Relaxed structures from a DFT study of the Σ9 (221) twin boundary in B20 CoSi

They can include metastable forms and reference structures, such as a clean host or a free molecule. Learned potentials proposed many of the starting structures, and made any amorphous part.

One form of the boundary (72 Co and 72 Si atoms, net moment 3.2 μB), relaxed in r2SCAN:
144
Lattice="6.1976 0 0 3.0988 9.2964 0 0 0 26.715" pbc="T T T"
Si 4.968 1.167 0.411
Co 8.647 8.226 0.523
Co 6.452 4.988 0.706
Si 7.095 2.778 0.869
Co 3.995 6.068 1.016
Si 4.58 3.741 1.142
Si 2.451 0.586 1.229
Co 6.195 7.574 1.439
Si 8.065 6.327 1.879
Co 2.45 4.089 1.989
Co 6.449 0.864 2.168
Si 3.996 7.947 2.322
Co 4.002 1.942 2.466
Si 7.674 8.914 2.606
Si 5.543 5.741 2.688
Co 6.2 3.437 2.908
Si 1.879 2.198 3.333
Co 5.556 9.257 3.431
Co 3.334 6.029 3.635
Si 3.999 3.805 3.794
Co 7.092 7.103 3.952
Si 7.68 4.777 4.077
Si 5.542 1.626 4.175
Co 3.07 8.628 4.333
Si 4.975 7.375 4.755
Co 5.554 5.122 4.876
Co 3.372 1.885 5.103
Si 7.099 8.949 5.311
Co 7.12 2.982 5.416
Si 1.483 0.661 5.464
Si 2.396 6.794 5.657
Co 3.106 4.428 5.829
Co 5.535 1.025 6.399
Si 5.039 3.292 6.384
Si 4.492 5.88 6.739
Co 6.431 7.026 6.662
Co 3.941 8.181 6.69
Si 7.15 4.88 6.83
Si 2.523 2.556 7.075
Co 3.069 0.162 7.345
Co 2.609 6.278 7.941
Co 6.674 3.004 8.015
Si 1.015 0.748 8.053
Si 8.239 8.553 8.137
Co 5.375 5.261 8.624
Si 4.819 7.564 8.628
Si 3.876 1.525 8.838
Co 3.067 3.755 8.934
Si 7.447 5.034 9.398
Co 6.886 7.282 9.48
Co 5.928 1.185 9.764
Si 5.275 3.41 9.861
Co 2.2 0.114 9.976
Si 1.598 2.46 10.14
Si 3.744 5.657 10.148
Co 3.114 7.913 10.297
Si 7.427 9.135 10.84
Co 3.729 2.119 11.01
Co 5.957 5.346 11.168
Si 5.311 7.545 11.282
Co 2.205 4.277 11.437
Si 7.828 6.605 11.547
Si 0.652 0.413 11.688
Co 6.196 2.761 11.895
Si 4.329 4.022 12.312
Co 3.752 6.253 12.397
Co 2.847 0.167 12.593
Si 2.189 2.393 12.778
Co 8.396 8.382 12.9
Si 4.717 1.417 13.047
Si 6.854 4.588 13.138
Co 6.199 6.886 13.326
Si 4.329 8.129 13.768
Co 0.649 1.07 13.88
Co 2.844 4.308 14.064
Si 2.202 6.518 14.227
Co 5.301 3.229 14.374
Si 4.716 5.555 14.499
Si 6.845 8.71 14.587
Co 3.101 1.722 14.796
Si 1.232 2.97 15.237
Co 6.847 5.208 15.346
Co 2.847 8.432 15.526
Si 5.3 1.35 15.68
Co 5.295 7.354 15.824
Si 1.622 0.383 15.964
Si 3.753 3.555 16.046
Co 3.096 5.859 16.266
Si 7.417 7.099 16.69
Co 3.74 0.04 16.789
Co 5.962 3.267 16.993
Si 5.297 5.491 17.151
Co 2.205 2.194 17.309
Si 1.617 4.52 17.434
Si 3.755 7.671 17.533
Co 6.227 0.668 17.69
Si 4.322 1.922 18.113
Co 3.742 4.175 18.233
Co 5.924 7.411 18.46
Si 2.197 0.348 18.669
Co 2.176 6.315 18.774
Si 7.814 8.635 18.821
Si 6.9 2.502 19.015
Co 6.191 4.868 19.187
Si 4.257 6.005 19.742
Co 3.762 8.272 19.756
Co 5.355 1.115 20.048
Co 2.866 2.271 20.02
Si 4.805 3.416 20.097
Si 2.146 4.416 20.188
Si 6.774 6.74 20.433
Co 6.228 9.134 20.702
Co 6.687 3.018 21.298
Co 2.622 6.293 21.373
Si 8.281 8.548 21.411
Si 1.057 0.744 21.494
Si 4.478 1.732 21.986
Co 3.921 4.036 21.982
Si 5.421 7.771 22.195
Co 6.229 5.542 22.291
Co 2.411 2.014 22.838
Si 1.849 4.262 22.756
Co 3.369 8.111 23.122
Si 4.022 5.887 23.218
Co 7.096 9.182 23.333
Si 5.553 3.639 23.506
Si 7.699 6.837 23.497
Co 6.183 1.384 23.654
Si 1.87 0.161 24.197
Co 5.567 7.177 24.368
Co 3.339 3.951 24.526
Si 3.985 1.752 24.64
Co 7.091 5.02 24.795
Si 1.469 2.691 24.904
Si 8.644 8.883 25.046
Co 3.101 6.535 25.252
Si 4.967 5.275 25.669
Co 5.544 3.044 25.754
Co 6.45 9.13 25.951
Si 7.107 6.903 26.135
Co 0.901 0.915 26.257
Si 4.579 7.88 26.405
Si 2.442 4.708 26.495
Co 3.097 2.41 26.683

One form of the boundary (72 Co and 72 Si atoms, net moment 5.9 μB), relaxed in r2SCAN:
144
Lattice="6.1976 0 0 3.0988 9.2964 0 0 0 26.8407" pbc="T T T"
Si 6.273 1.587 0.256
Co 3.756 8.645 0.362
Co 7.761 5.418 0.538
Si 2.208 3.203 0.699
Co 5.309 6.492 0.842
Si 5.89 4.164 0.979
Si 3.755 1.006 1.058
Co 7.503 7.993 1.276
Si 3.183 6.754 1.708
Co 3.768 4.52 1.79
Co 1.546 1.279 2.02
Si 5.288 8.355 2.177
Co 5.312 2.356 2.306
Si 5.879 0.037 2.448
Si 6.849 6.168 2.538
Co 1.301 3.875 2.712
Si 3.19 2.624 3.12
Co 3.741 0.362 3.244
Co 4.668 6.454 3.487
Si 5.315 4.23 3.639
Si 2.803 5.23 3.841
Co 8.397 7.531 3.768
Si 6.85 2.01 4.089
Co 4.369 9.029 4.264
Si 6.246 7.774 4.65
Co 6.871 5.54 4.761
Co 4.686 2.343 4.903
Si 5.297 0.139 5.117
Co 2.254 3.452 5.086
Si 2.81 1.061 5.218
Si 3.764 7.179 5.544
Co 4.46 4.886 5.716
Si 6.38 3.543 6.059
Co 7.757 7.488 6.282
Si 2.348 5.285 6.478
Co 1.53 1.796 6.819
Co 4.124 0.746 7.038
Si 3.498 3.024 6.968
Si 5.781 6.246 6.997
Co 5.031 8.476 7.026
Si 6.213 0.488 7.82
Co 5.561 2.705 7.963
Co 7.746 6.021 8.325
Si 7.068 8.195 8.324
Co 3.955 4.846 8.364
Si 3.452 7.229 8.402
Si 2.47 1.048 8.668
Co 1.803 3.399 8.819
Si 6.115 4.607 9.202
Co 5.529 6.849 9.33
Co 4.67 0.781 9.591
Si 3.997 2.995 9.72
Co 3.988 8.96 9.826
Si 6.524 2.047 9.998
Si 2.459 5.173 10.149
Co 7.959 7.529 10.351
Co 2.432 1.688 10.85
Si 6.103 8.749 10.755
Co 4.648 4.918 10.992
Si 3.988 7.125 11.187
Co 7.1 3.823 11.343
Si 6.513 6.149 11.464
Si 5.556 0.029 11.577
Co 4.891 2.331 11.757
Si 3.027 3.58 12.208
Co 2.445 5.82 12.327
Co 4.635 9.048 12.491
Si 0.888 1.965 12.672
Co 7.09 7.964 12.809
Si 3.412 0.999 12.943
Si 5.535 4.158 13.011
Co 4.896 6.462 13.209
Si 3.024 7.71 13.676
Co 5.541 0.652 13.782
Co 1.536 3.879 13.958
Si 7.088 6.093 14.12
Co 3.987 2.804 14.262
Si 3.407 5.133 14.399
Si 5.541 8.29 14.478
Co 1.794 1.303 14.697
Si 6.113 2.542 15.128
Co 5.528 4.777 15.21
Co 7.75 8.017 15.44
Si 4.008 0.941 15.597
Co 3.985 6.941 15.727
Si 3.418 9.26 15.869
Si 2.447 3.129 15.959
Co 7.996 5.422 16.132
Si 6.107 6.673 16.54
Co 5.555 8.935 16.664
Co 4.628 2.842 16.907
Si 3.982 5.067 17.06
Co 0.9 1.765 17.188
Si 6.494 4.066 17.261
Si 2.446 7.286 17.509
Co 4.927 0.267 17.684
Si 3.05 1.522 18.07
Co 2.425 3.756 18.181
Co 4.61 6.954 18.323
Co 7.042 5.845 18.507
Si 3.999 9.158 18.538
Si 6.486 8.236 18.638
Si 5.533 2.117 18.964
Co 4.836 4.41 19.136
Si 2.917 5.754 19.48
Co 1.539 1.809 19.702
Si 6.948 4.011 19.899
Co 7.767 7.5 20.24
Co 4.266 0.82 20.446
Si 3.516 3.051 20.418
Si 5.798 6.272 20.388
Co 5.173 8.55 20.459
Si 3.083 8.809 21.24
Co 3.735 6.591 21.384
Si 2.229 1.102 21.744
Co 1.551 3.275 21.746
Si 5.844 2.067 21.822
Co 5.341 4.451 21.785
Si 6.827 8.248 22.088
Co 7.494 5.898 22.24
Si 3.181 4.69 22.622
Co 3.767 2.447 22.75
Co 4.627 8.515 23.011
Si 5.299 6.301 23.14
Co 5.308 0.337 23.246
Si 2.773 7.249 23.418
Si 6.837 4.123 23.569
Co 1.337 1.767 23.772
Si 3.193 0.548 24.175
Co 6.865 7.609 24.27
Co 4.648 4.378 24.412
Si 5.308 2.172 24.608
Co 2.196 5.474 24.764
Si 2.783 3.148 24.884
Si 3.741 9.267 24.998
Co 4.405 6.965 25.177
Si 6.27 5.717 25.628
Co 6.851 3.477 25.748
Co 4.661 0.249 25.911
Si 8.408 7.331 26.092
Co 2.207 1.332 26.229
Si 3.761 5.138 26.431
Si 5.885 8.297 26.364
Co 4.401 2.834 26.629

The cleaved cell (72 Co and 72 Si atoms, net moment 14 μB), relaxed in r2SCAN:
144
Lattice="6.1976 0 0 3.0988 9.2964 0 0 0 39.906" pbc="T T F"
Co 4.097 0.846 6.735
Si 3.494 3.035 6.799
Si 6.198 0.472 7.386
Co 5.664 2.705 7.566
Co 7.935 5.997 7.784
Si 7.183 8.145 7.764
Si 2.339 1.176 8.022
Co 4.058 4.867 8.022
Si 3.591 7.176 8.058
Co 1.928 3.425 8.457
Si 6.238 4.676 8.66
Co 5.683 6.868 8.927
Co 4.798 0.819 9.222
Si 4.118 3.024 9.311
Co 4.073 8.992 9.356
Si 6.639 2.081 9.556
Si 2.569 5.225 9.698
Co 8.099 7.549 9.88
Si 6.216 8.773 10.233
Co 2.56 1.706 10.365
Co 4.794 4.94 10.583
Si 4.127 7.146 10.728
Co 7.217 3.832 10.917
Si 6.637 6.187 11.007
Si 5.674 0.042 11.146
Co 4.992 2.366 11.336
Si 3.141 3.613 11.765
Co 2.566 5.85 11.877
Co 4.765 9.07 12.025
Si 1.017 1.981 12.229
Co 7.21 7.985 12.355
Si 3.531 1.011 12.493
Si 5.661 4.188 12.582
Co 5.011 6.49 12.768
Si 3.147 7.74 13.211
Co 5.666 0.678 13.339
Co 1.658 3.91 13.52
Si 7.202 6.119 13.669
Co 4.113 2.822 13.82
Si 3.536 5.148 13.948
Si 5.662 8.324 14.036
Co 1.919 1.323 14.252
Si 6.237 2.57 14.69
Co 5.656 4.805 14.786
Co 7.863 8.041 14.96
Si 4.12 0.957 15.154
Co 4.121 6.959 15.261
Si 3.54 9.286 15.424
Si 2.57 3.152 15.513
Co 1.912 5.441 15.693
Si 6.241 6.711 16.125
Co 5.673 8.943 16.259
Co 4.75 2.864 16.471
Si 4.116 5.09 16.616
Co 1.013 1.811 16.738
Si 6.606 4.111 16.856
Si 2.562 7.26 16.902
Co 5.016 0.325 17.223
Si 3.159 1.551 17.605
Co 2.534 3.796 17.73
Co 4.799 6.984 17.909
Si 4.151 9.247 18.068
Co 7.166 5.904 18.16
Si 6.666 8.262 18.4
Si 5.648 2.113 18.553
Co 4.94 4.395 18.688
Co 8.821 7.884 19.003
Si 3.077 5.699 19.069
Co 1.696 1.866 19.248
Si 7.035 4.058 19.486
Co 4.247 0.704 20.013
Si 3.583 3.032 20.021
Si 5.792 6.272 20.002
Co 5.062 8.543 20.052
Si 2.982 8.808 20.948
Co 3.658 6.602 21.007
Si 2.155 1.092 21.326
Co 1.472 3.255 21.349
Co 5.227 4.421 21.361
Si 5.742 2.073 21.48
Si 6.705 8.134 21.575
Co 7.345 5.891 21.776
Si 3.067 4.702 22.215
Co 3.665 2.442 22.368
Co 4.526 8.499 22.613
Si 5.182 6.272 22.738
Co 5.166 0.291 22.851
Si 2.646 7.221 23.002
Si 6.735 4.117 23.157
Co 1.22 1.753 23.366
Si 3.069 0.515 23.758
Co 6.744 7.586 23.85
Co 4.539 4.367 24.013
Si 5.193 2.152 24.205
Co 2.095 5.455 24.356
Si 2.674 3.13 24.48
Si 3.621 9.247 24.589
Co 4.29 6.946 24.773
Si 6.162 5.705 25.211
Co 6.741 3.463 25.335
Co 4.542 0.23 25.504
Si 8.29 7.316 25.675
Co 2.093 1.315 25.818
Si 5.766 8.283 25.946
Si 3.646 5.121 26.033
Co 4.29 2.819 26.234
Si 6.158 1.564 26.674
Co 3.638 8.626 26.792
Co 7.646 5.396 26.969
Si 2.102 3.185 27.136
Co 5.19 6.481 27.27
Si 5.77 4.152 27.401
Si 3.645 0.983 27.506
Co 7.387 7.984 27.7
Si 3.066 6.739 28.147
Co 3.646 4.502 28.249
Co 1.449 1.27 28.422
Si 5.188 8.356 28.598
Co 5.184 2.337 28.728
Si 5.768 0.017 28.898
Si 6.742 6.165 28.929
Co 7.4 3.839 29.178
Si 3.067 2.589 29.622
Co 3.646 0.362 29.728
Co 4.527 6.436 29.94
Si 5.188 4.196 30.039
Co 8.307 7.518 30.239
Si 2.685 5.179 30.341
Si 6.732 1.999 30.394
Co 4.281 8.989 30.613
Co 6.727 5.533 31.071
Si 6.166 7.796 31.065
Co 4.536 2.309 31.415
Co 2.105 3.395 31.676
Si 5.152 0.047 31.77
Si 2.695 1.076 31.883
Si 3.599 7.159 32.04
Co 4.328 4.815 32.055
Co 0.577 1.407 32.497
Si 6.168 3.592 32.551
Co 7.592 7.356 32.772
Si 2.186 5.288 32.94
Co 5.126 8.523 32.991
Si 5.651 6.279 33.171

The cleaved cell (72 Co and 72 Si atoms, net moment 12.7 μB), relaxed in r2SCAN:
144
Lattice="6.1976 0 0 3.0988 9.2964 0 0 0 39.906" pbc="T T F"
Co 5.687 2.765 6.86
Co 7.929 6.061 7.003
Si 7.298 8.221 7.125
Si 2.479 1.151 7.349
Co 4.052 4.926 7.263
Si 3.575 7.259 7.332
Co 1.898 3.424 7.708
Si 6.245 4.722 7.909
Co 5.696 6.906 8.171
Co 4.714 0.789 8.372
Si 4.065 3.007 8.442
Co 4.102 9.021 8.675
Si 6.633 2.003 8.758
Si 2.559 5.23 8.923
Co 8.111 7.565 9.19
Si 6.209 8.763 9.495
Co 2.559 1.695 9.656
Co 4.792 4.937 9.826
Si 4.13 7.141 9.971
Co 7.195 3.811 10.134
Si 6.624 6.193 10.255
Si 5.667 0.081 10.372
Co 4.974 2.368 10.522
Si 3.137 3.619 10.999
Co 2.557 5.842 11.116
Co 4.77 9.095 11.281
Si 0.999 1.994 11.479
Co 7.21 7.99 11.617
Si 3.539 1.019 11.75
Si 5.647 4.183 11.816
Co 5.003 6.501 12.015
Si 3.14 7.745 12.452
Co 5.661 0.687 12.581
Co 1.649 3.912 12.757
Si 7.195 6.119 12.912
Co 4.107 2.828 13.065
Si 3.529 5.152 13.188
Si 5.658 8.324 13.288
Co 1.909 1.324 13.499
Si 6.23 2.577 13.934
Co 5.648 4.808 14.026
Co 7.859 8.049 14.208
Si 4.114 0.965 14.403
Co 4.114 6.961 14.507
Si 3.534 9.289 14.672
Si 2.563 3.158 14.756
Co 1.905 5.445 14.935
Si 6.234 6.714 15.369
Co 5.666 8.948 15.506
Co 4.744 2.869 15.716
Si 4.109 5.093 15.859
Co 1.006 1.817 15.982
Si 6.599 4.116 16.1
Si 2.554 7.262 16.147
Co 5.009 0.33 16.473
Si 3.152 1.557 16.85
Co 2.527 3.801 16.973
Co 4.792 6.99 17.153
Si 4.144 9.254 17.315
Co 7.158 5.909 17.404
Si 6.66 8.265 17.646
Si 5.643 2.121 17.799
Co 4.934 4.401 17.932
Co 8.815 7.889 18.246
Si 3.069 5.703 18.316
Co 1.691 1.872 18.493
Si 7.03 4.065 18.732
Si 5.787 6.277 19.248
Co 4.243 0.708 19.254
Si 3.577 3.037 19.268
Co 5.057 8.548 19.298
Si 2.977 8.811 20.193
Co 3.653 6.606 20.252
Si 2.15 1.097 20.572
Co 1.467 3.26 20.593
Co 5.222 4.425 20.607
Si 5.739 2.078 20.728
Si 6.7 8.139 20.821
Co 7.34 5.895 21.021
Si 3.062 4.707 21.462
Co 3.66 2.446 21.614
Co 4.521 8.503 21.857
Si 5.177 6.276 21.984
Co 5.161 0.296 22.094
Si 2.641 7.226 22.248
Si 6.73 4.121 22.403
Co 1.214 1.758 22.609
Si 3.063 0.52 23.004
Co 6.739 7.59 23.096
Co 4.535 4.372 23.258
Si 5.189 2.158 23.45
Co 2.09 5.459 23.601
Si 2.669 3.135 23.726
Si 3.618 9.253 23.833
Co 4.285 6.95 24.018
Si 6.157 5.708 24.459
Co 6.736 3.468 24.583
Co 4.54 0.235 24.747
Si 8.285 7.319 24.921
Co 2.089 1.319 25.061
Si 5.764 8.286 25.191
Si 3.641 5.124 25.282
Co 4.284 2.826 25.476
Si 6.155 1.572 25.921
Co 3.635 8.629 26.034
Co 7.643 5.401 26.213
Si 2.096 3.19 26.384
Co 5.188 6.481 26.517
Si 3.638 0.991 26.743
Si 5.766 4.156 26.655
Co 7.381 7.983 26.944
Si 3.061 6.735 27.389
Co 3.642 4.505 27.504
Co 1.445 1.275 27.669
Si 5.183 8.351 27.841
Co 5.181 2.348 27.968
Si 5.763 0.023 28.111
Si 6.733 6.157 28.185
Co 7.387 3.852 28.415
Si 3.051 2.605 28.847
Co 3.63 0.367 28.955
Co 4.515 6.427 29.192
Si 5.193 4.215 29.317
Co 8.305 7.493 29.465
Si 6.74 2.021 29.648
Si 2.678 5.165 29.605
Co 4.27 8.993 29.839
Si 6.157 7.803 30.317
Co 6.739 5.576 30.355
Co 4.53 2.305 30.548
Si 5.173 0.089 30.737
Co 2.103 3.418 30.992
Si 2.641 1.101 31.118
Si 3.654 7.165 31.258
Co 4.365 4.852 31.443
Co 0.497 1.397 31.775
Si 6.177 3.567 31.77
Co 7.66 7.444 32.039
Si 2.169 5.344 32.194
Co 5.183 8.552 32.286
Si 5.704 6.364 32.452
Co 4.263 0.707 32.748
Si 3.704 2.946 32.653
Si 3.109 8.814 33.046
